Ta3S5 (P1)

The starting structure is a guess, made by putting other elements into another crystal's structure, and relaxing or resizing it with learned potentials.

Method
The geometry is from r2SCAN (our DFT code, 500 eV cutoff). Values from PBEsol (our DFT code), the machine-learned potential MACE-MPA-0 and GAM (VASP) follow a separate relaxation.

Computing times, on virtual CPUs of a shared AMD EPYC server
Method | k-points | One run
r2SCAN (our DFT code) | 5×4×4 | 2.5 min on 1 CPU
r2SCAN (VASP) | 5×4×4 | not given
PBEsol (our DFT code) | 5×4×4 | 2.1 min on 1 CPU
GAM (VASP) | 5×4×4 | not given
r2SCAN+D3(BJ)-ATM (our DFT code) | 5×4×4 | 81 s on 1 CPU
HISS (our DFT code) | 2×2×2 | 67 s on 1 CPU
HSE06 (our DFT code) | 2×2×2 | 62 s on 1 CPU
HSE06 (VASP) | 2×2×2 | not given
MACE-MPA-0 | n/a | under 1 s on 1 CPU
One run is the wall time to compute the 16-atom cell from scratch, at fixed geometry with those k-points, plus any analysis of its bands, orbitals and charges, which differs between methods. Semilocal runs correct the energies, forces and stresses of HISS (our DFT code), HSE06 (our DFT code) and HSE06 (VASP) for a coarse k-mesh, and a single run's time leaves them out.

The formation energy's elemental references include the S8 molecule. GAM is a nonseparable gradient functional of the Minnesota family, made for molecules, including those with transition metals.

Structure
The crystal is triclinic (P1). Its primitive cell in POSCAR format:
Ta3S5
1.0
5.7945 0.0011 -0.0001
-1.9199 6.8693 -0.0167
-0.9846 -2.8364 7.2983
S Ta
10 6
Direct
0.0345 0.6524 0.9102
0.1025 0.9525 0.6909
0.2339 0.0441 0.2974
0.3023 0.3582 0.0931
0.4502 0.4387 0.7015
0.5001 0.7487 0.494
0.6331 0.8444 0.0993
0.7015 0.1552 0.8894
0.8183 0.2246 0.4876
0.9022 0.5534 0.2957
0.9992 0.0015 0.0002
0.0732 0.3162 0.78
0.1967 0.3965 0.3997
0.4042 0.7941 0.7964
0.5991 0.1966 0.1926
0.802 0.5921 0.5954

Ta has 6 S at 2.36 to 2.54 Å.

Properties
Formation energy (eV/atom): r2SCAN gives −1.264, PBEsol gives −1.208, MACE-MPA-0 gives −1.074, GAM gives −0.598
Bulk modulus (GPa): PBEsol gives 98, MACE-MPA-0 gives 82
Shear modulus (GPa): PBEsol gives 70, MACE-MPA-0 gives 52

Stability
At 0 K, PBEsol finds no imaginary vibration at the zone centre.